Relaxed structures: Ti2SiAs3

In Ti2SiAs3, one Ti atom in 8 was replaced by Hf or Ta. All runs used one cell of 24 atoms, in which the atoms and the lattice relaxed.

Ti2SiAs3 (P-4m2), relaxed in r2SCAN:
{"group": "P-4m2", "cell": {"a": 3.52, "c": 7.814}, "sites": [["As", "1b", 0.5, 0.5, 0], ["As", "2g", 0, 0.5, 0.613], ["Si", "1a", 0, 0, 0], ["Ti", "2g", 0, 0.5, 0.2611]]}

Ti2SiAs3 (P-4m2), relaxed in PBEsol:
{"group": "P-4m2", "cell": {"a": 3.494, "c": 7.732}, "sites": [["As", "1b", 0.5, 0.5, 0], ["As", "2g", 0, 0.5, 0.6121], ["Si", "1a", 0, 0, 0], ["Ti", "2g", 0, 0.5, 0.26]]}

Hf substituting for Ti in Ti2SiAs3 (P-4m2), 1 in 8, relaxed in r2SCAN:
24
Lattice="0 7.0713 0 -7.0783 0 0 3.5391 3.5357 7.8651" pbc="T T T"
Ti -3.539 1.768 2.05
Hf 0 1.768 2.085
Ti -3.539 5.303 2.05
Ti 0 5.303 2.051
As -5.27 3.572 3.056
As -1.809 3.572 3.056
As -5.27 7.035 3.056
As -1.809 7.035 3.056
As -3.539 5.303 4.841
As 0 5.303 4.818
As -3.539 8.839 4.823
As 0 8.839 4.881
Ti -1.766 3.531 5.809
Ti 1.766 3.531 5.809
Ti -1.766 7.076 5.809
Ti 1.766 7.076 5.809
Si -3.539 3.52 7.828
As -1.756 5.303 7.835
As 1.756 5.303 7.835
Si -3.539 7.087 7.828
Si 0 3.536 7.863
Si 0 7.071 7.863
As -1.769 8.839 7.864
As 1.769 8.839 7.864

Hf substituting for Ti in Ti2SiAs3 (P-4m2), 1 in 8, relaxed in PBEsol:
24
Lattice="0 7.0174 0 -7.0257 0 0 3.5128 3.5087 7.7836" pbc="T T T"
As -5.269 5.263 0
As -1.757 5.263 0
Ti -3.513 1.754 2.02
Ti -3.513 5.263 2.02
Ti 0 5.263 2.021
Hf 0 1.754 2.057
As -5.23 3.545 3.033
As -1.796 3.545 3.033
As -5.23 6.982 3.033
As -1.796 6.982 3.033
As -3.513 5.263 4.782
As 0 5.263 4.762
As -3.513 8.772 4.766
As 0 8.772 4.829
Ti -1.752 3.504 5.757
Ti 1.752 3.504 5.757
Ti -1.752 7.022 5.757
Ti 1.752 7.022 5.757
Si -3.513 3.494 7.745
Si -3.513 7.032 7.745
Si 0 3.508 7.781
As -1.742 5.263 7.75
As 1.742 5.263 7.75
Si 0 7.018 7.781

Ta substituting for Ti in Ti2SiAs3 (P-4m2), 1 in 8, relaxed in r2SCAN:
24
Lattice="0 7.06 0 -7.062 0 0 3.531 3.53 7.8039" pbc="T T T"
Si -3.531 3.537 0.002
As -5.297 5.295 0.001
As -1.765 5.295 0.001
Si -3.531 7.053 0.002
Ti -3.531 1.765 2.032
Ta 0 1.765 2.03
Ti -3.531 5.295 2.029
Ti 0 5.295 2.035
As -5.291 3.536 3.035
As -1.771 3.536 3.035
As -5.291 7.054 3.035
As -1.771 7.054 3.035
As -3.531 5.295 4.789
As 0 5.295 4.781
As -3.531 8.825 4.778
As 0 8.825 4.787
Ti -1.767 3.529 5.769
Ti 1.767 3.529 5.769
Ti -1.767 7.061 5.769
Ti 1.767 7.061 5.769
As -1.75 5.295 7.788
As 1.75 5.295 7.788
Si -3.531 7.065 7.794
Si -3.531 10.585 7.794

Ta substituting for Ti in Ti2SiAs3 (P-4m2), 1 in 8, relaxed in PBEsol:
24
Lattice="0 7.0053 0 -7.0077 0 0 3.5038 3.5027 7.7325" pbc="T T T"
Si -3.504 3.51 0.002
As -5.256 5.254 0.002
As -1.752 5.254 0.002
Si -3.504 6.998 0.002
Ti -3.504 1.751 2.006
Ta 0 1.751 2.009
Ti -3.504 5.254 2.004
Ti 0 5.254 2.009
As -5.247 3.512 3.014
As -1.761 3.512 3.014
As -5.247 6.996 3.014
As -1.761 6.996 3.014
As -3.504 5.254 4.74
As 0 5.254 4.731
As -3.504 8.757 4.729
As 0 8.757 4.746
Ti -1.752 3.501 5.723
Ti 1.752 3.501 5.723
Ti -1.752 7.007 5.723
Ti 1.752 7.007 5.723
Si -3.504 3.497 7.718
As -1.735 5.254 7.712
As 1.735 5.254 7.712
Si -3.504 7.011 7.718
